Relaxed structures from a DFT study of TaCl5 adsorbed on Ge(100)-(2×1), with one Cl on each dimer atom

They can include metastable forms and reference structures, such as a clean host or a free molecule. Learned potentials proposed many of the starting structures, and made any amorphous part.

A slab (Cl13Ge56H16Ta), relaxed in r2SCAN+rVV10 with the first 32 atoms held:
86
Lattice="11.3135 0 0 0 11.3135 0 0 0 32" pbc="T T F"
H 3.676 0.848 5.005
H 9.331 0.846 5
H 4.809 1.98 5.005
H 10.467 1.982 5
H 0.846 3.675 5
H 6.505 3.676 5.005
H 1.982 4.811 5
H 7.637 4.809 5.005
H 3.675 6.503 5
H 9.333 6.505 5.005
H 4.811 7.639 5
H 10.465 7.637 5.005
H 0.848 9.333 5.005
H 6.503 9.331 5
H 1.98 10.465 5.005
H 7.639 10.467 5
Ge 2.828 0 5.937
Ge 8.485 0 5.937
Ge 0 2.828 5.937
Ge 5.657 2.828 5.937
Ge 2.828 5.657 5.937
Ge 8.485 5.657 5.937
Ge 0 8.485 5.937
Ge 5.657 8.485 5.937
Ge 1.414 1.414 7.351
Ge 7.071 1.414 7.351
Ge 4.243 4.243 7.351
Ge 9.899 4.243 7.351
Ge 1.414 7.071 7.351
Ge 7.071 7.071 7.351
Ge 4.243 9.899 7.351
Ge 9.899 9.899 7.351
Ge 11.294 0.019 8.757
Ge 2.809 2.848 8.757
Ge 8.505 2.809 8.757
Ge 0.019 5.638 8.758
Ge 5.638 5.677 8.757
Ge 2.848 8.465 8.757
Ge 8.466 8.504 8.758
Ge 5.676 11.294 8.757
Ge 4.242 1.414 10.092
Ge 7.072 4.244 10.092
Ge 9.899 7.071 10.095
Ge 1.413 9.898 10.092
Ge 9.899 1.414 10.242
Ge 1.414 4.243 10.242
Ge 4.242 7.071 10.242
Ge 7.071 9.899 10.243
Ge 5.658 2.829 11.463
Ge 8.485 5.657 11.47
Ge 0 8.485 11.47
Ge 2.827 11.312 11.463
Ge 8.486 -0.001 11.696
Ge -0.001 2.829 11.696
Ge 2.828 5.657 11.696
Ge 5.657 8.484 11.696
Ge 1.477 1.349 13.004
Ge 7.008 1.479 13.004
Ge 4.307 4.179 13.004
Ge 9.837 4.305 13.011
Ge 7.134 7.008 13.012
Ge 1.351 7.133 13.011
Ge 9.962 9.836 13.011
Ge 4.178 9.962 13.004
Ge 5.135 0.521 14.254
Ge 3.35 2.306 14.254
Ge 7.962 3.349 14.262
Ge 6.178 5.133 14.263
Ge 10.791 6.179 14.266
Ge 9.007 7.963 14.267
Ge 2.307 9.008 14.262
Ge 0.523 10.792 14.262
Cl 0.007 0.004 16.283
Cl 2.81 2.847 16.265
Cl 8.479 2.824 16.283
Cl 5.652 5.648 16.284
Cl 0 5.657 16.286
Cl 2.832 8.493 16.283
Cl 8.486 8.484 16.286
Cl 5.674 11.292 16.265
Cl 2.823 0.012 18.772
Cl 5.659 2.808 18.766
Cl 2.611 3.064 19.835
Cl 5.874 11.07 19.833
Ta 4.242 1.411 19.855
Cl 4.246 1.413 22.118

A slab (Cl13Ge56H16Ta), relaxed in r2SCAN+rVV10 with the first 32 atoms held:
86
Lattice="11.3135 0 0 0 11.3135 0 0 0 32" pbc="T T F"
H 3.676 0.848 5.005
H 9.331 0.846 5
H 4.809 1.98 5.005
H 10.467 1.982 5
H 0.846 3.675 5
H 6.505 3.676 5.005
H 1.982 4.811 5
H 7.637 4.809 5.005
H 3.675 6.503 5
H 9.333 6.505 5.005
H 4.811 7.639 5
H 10.465 7.637 5.005
H 0.848 9.333 5.005
H 6.503 9.331 5
H 1.98 10.465 5.005
H 7.639 10.467 5
Ge 2.828 0 5.937
Ge 8.485 0 5.937
Ge 0 2.828 5.937
Ge 5.657 2.828 5.937
Ge 2.828 5.657 5.937
Ge 8.485 5.657 5.937
Ge 0 8.485 5.937
Ge 5.657 8.485 5.937
Ge 1.414 1.414 7.351
Ge 7.071 1.414 7.351
Ge 4.243 4.243 7.351
Ge 9.899 4.243 7.351
Ge 1.414 7.071 7.351
Ge 7.071 7.071 7.351
Ge 4.243 9.899 7.351
Ge 9.899 9.899 7.351
Ge 11.293 0.02 8.76
Ge 2.807 2.848 8.759
Ge 8.505 2.809 8.754
Ge 0.022 5.637 8.755
Ge 5.636 5.678 8.759
Ge 2.848 8.466 8.755
Ge 8.465 8.507 8.759
Ge 5.677 11.291 8.755
Ge 4.239 1.406 10.088
Ge 7.073 4.241 10.088
Ge 9.908 7.075 10.088
Ge 1.416 9.897 10.091
Ge 9.895 1.419 10.244
Ge 1.412 4.245 10.247
Ge 4.24 7.073 10.244
Ge 7.069 9.901 10.248
Ge 5.657 2.819 11.452
Ge 8.495 5.656 11.452
Ge 0.007 8.485 11.468
Ge 2.829 11.306 11.468
Ge 8.479 0.009 11.702
Ge 11.305 2.834 11.701
Ge 2.827 5.662 11.702
Ge 5.651 8.487 11.702
Ge 1.473 1.35 12.996
Ge 6.99 1.483 13.016
Ge 4.31 4.164 12.987
Ge 9.83 4.324 13.016
Ge 7.149 7.003 12.986
Ge 1.35 7.136 13.024
Ge 9.963 9.841 12.996
Ge 4.177 9.964 13.024
Ge 6.181 5.133 14.233
Ge 5.119 0.528 14.286
Ge 3.329 2.313 14.259
Ge 7.997 3.317 14.298
Ge 10.785 6.194 14.285
Ge 9 7.983 14.259
Ge 2.297 9.016 14.276
Ge 0.518 10.795 14.257
Cl 5.233 6.089 15.987
Cl 8.748 2.568 16.16
Cl 2.689 2.885 16.226
Cl 8.428 8.621 16.226
Cl 0.027 5.682 16.295
Cl 2.745 8.568 16.329
Cl 0.037 11.276 16.294
Cl 5.632 11.285 16.295
Cl 5.755 3.283 17.89
Cl 8.03 5.558 17.903
Ta 5.861 5.448 18.721
Cl 3.544 5.478 18.772
Cl 5.83 7.764 18.779
Cl 6.29 5.01 20.873

A slab (Cl13Ge56H16Ta), relaxed in r2SCAN+rVV10 with the first 32 atoms held:
86
Lattice="11.3135 0 0 0 11.3135 0 0 0 32" pbc="T T F"
H 3.676 0.848 5.005
H 9.331 0.846 5
H 4.809 1.98 5.005
H 10.467 1.982 5
H 0.846 3.675 5
H 6.505 3.676 5.005
H 1.982 4.811 5
H 7.637 4.809 5.005
H 3.675 6.503 5
H 9.333 6.505 5.005
H 4.811 7.639 5
H 10.465 7.637 5.005
H 0.848 9.333 5.005
H 6.503 9.331 5
H 1.98 10.465 5.005
H 7.639 10.467 5
Ge 2.828 0 5.937
Ge 8.485 0 5.937
Ge 0 2.828 5.937
Ge 5.657 2.828 5.937
Ge 2.828 5.657 5.937
Ge 8.485 5.657 5.937
Ge 0 8.485 5.937
Ge 5.657 8.485 5.937
Ge 1.414 1.414 7.351
Ge 7.071 1.414 7.351
Ge 4.243 4.243 7.351
Ge 9.899 4.243 7.351
Ge 1.414 7.071 7.351
Ge 7.071 7.071 7.351
Ge 4.243 9.899 7.351
Ge 9.899 9.899 7.351
Ge 11.294 0.019 8.757
Ge 2.809 2.847 8.757
Ge 8.505 2.809 8.758
Ge 0.019 5.637 8.758
Ge 5.638 5.676 8.757
Ge 2.848 8.466 8.758
Ge 8.466 8.504 8.757
Ge 5.676 11.294 8.758
Ge 4.242 1.415 10.093
Ge 7.072 4.244 10.093
Ge 9.898 7.07 10.093
Ge 1.414 9.899 10.094
Ge 9.901 1.414 10.242
Ge 1.414 4.241 10.242
Ge 4.243 7.07 10.242
Ge 7.072 9.899 10.242
Ge 2.828 0 11.468
Ge 5.656 2.832 11.465
Ge 8.486 5.656 11.469
Ge 11.31 8.486 11.465
Ge 8.487 0 11.695
Ge 0 2.828 11.699
Ge 2.828 5.655 11.695
Ge 5.659 8.483 11.695
Ge 1.478 1.351 13.013
Ge 7.01 1.48 13.001
Ge 4.306 4.179 13.011
Ge 9.837 4.305 13.013
Ge 7.135 7.007 13.011
Ge 1.348 7.132 13.002
Ge 9.962 9.836 13.012
Ge 4.182 9.96 13.005
Ge 5.14 0.521 14.251
Ge 3.355 2.303 14.264
Ge 7.962 3.349 14.265
Ge 6.179 5.134 14.264
Ge 10.793 6.18 14.265
Ge 9.007 7.963 14.265
Ge 2.307 9.003 14.252
Ge 0.526 10.787 14.264
Cl 5.692 0.011 16.267
Cl 2.847 2.815 16.29
Cl 8.479 2.823 16.284
Cl 0.005 5.662 16.285
Cl 5.656 5.658 16.284
Cl 2.817 8.453 16.268
Cl 8.48 8.485 16.284
Cl 0.016 11.295 16.291
Cl 5.668 8.455 18.68
Cl 2.894 11.286 18.831
Cl 5.979 0.145 19.835
Cl 2.663 8.21 19.849
Ta 4.31 9.846 19.857
Cl 4.36 9.805 22.12

A slab (Cl13Ge56H16Ta), relaxed in r2SCAN+rVV10 with the first 32 atoms held:
86
Lattice="11.3135 0 0 0 11.3135 0 0 0 32" pbc="T T F"
H 3.676 0.848 5.005
H 9.331 0.846 5
H 4.809 1.98 5.005
H 10.467 1.982 5
H 0.846 3.675 5
H 6.505 3.676 5.005
H 1.982 4.811 5
H 7.637 4.809 5.005
H 3.675 6.503 5
H 9.333 6.505 5.005
H 4.811 7.639 5
H 10.465 7.637 5.005
H 0.848 9.333 5.005
H 6.503 9.331 5
H 1.98 10.465 5.005
H 7.639 10.467 5
Ge 2.828 0 5.937
Ge 8.485 0 5.937
Ge 0 2.828 5.937
Ge 5.657 2.828 5.937
Ge 2.828 5.657 5.937
Ge 8.485 5.657 5.937
Ge 0 8.485 5.937
Ge 5.657 8.485 5.937
Ge 1.414 1.414 7.351
Ge 7.071 1.414 7.351
Ge 4.243 4.243 7.351
Ge 9.899 4.243 7.351
Ge 1.414 7.071 7.351
Ge 7.071 7.071 7.351
Ge 4.243 9.899 7.351
Ge 9.899 9.899 7.351
Ge 11.294 0.021 8.758
Ge 2.807 2.85 8.758
Ge 8.505 2.806 8.756
Ge 0.019 5.638 8.755
Ge 5.636 5.676 8.759
Ge 2.851 8.465 8.756
Ge 8.466 8.504 8.759
Ge 5.678 11.292 8.755
Ge 4.244 1.412 10.085
Ge 7.066 4.234 10.087
Ge 9.901 7.07 10.092
Ge 1.422 9.903 10.087
Ge 9.898 1.415 10.248
Ge 1.409 4.247 10.245
Ge 4.242 7.072 10.248
Ge 7.07 9.9 10.245
Ge 2.837 0.001 11.463
Ge 5.655 2.818 11.462
Ge 8.484 5.645 11.455
Ge 0.011 8.486 11.456
Ge 11.308 2.837 11.703
Ge 2.82 5.662 11.702
Ge 5.658 8.488 11.704
Ge 8.482 11.312 11.704
Ge 1.48 1.354 12.993
Ge 7.005 1.479 13.017
Ge 4.302 4.175 12.992
Ge 9.814 4.309 13.018
Ge 7.139 6.987 12.994
Ge 1.347 7.155 13.018
Ge 9.982 9.831 12.995
Ge 4.178 9.965 13.017
Ge 9.013 7.955 14.241
Ge 5.127 0.529 14.27
Ge 3.35 2.307 14.255
Ge 7.946 3.349 14.29
Ge 6.153 5.137 14.264
Ge 10.839 6.13 14.303
Ge 2.308 9.024 14.289
Ge 0.52 10.816 14.265
Cl 8.013 8.954 15.955
Cl 0.363 5.296 16.093
Cl 11.27 0.193 16.217
Cl 5.456 5.706 16.212
Cl 5.566 0.091 16.328
Cl 8.457 2.736 16.283
Cl 2.895 2.765 16.303
Cl 2.912 8.514 16.285
Cl 8.627 6.06 17.564
Cl 10.903 8.337 17.583
Ta 8.79 8.165 18.548
Cl 6.488 8.171 18.796
Cl 8.777 10.466 18.802
Cl 9.394 7.547 20.616
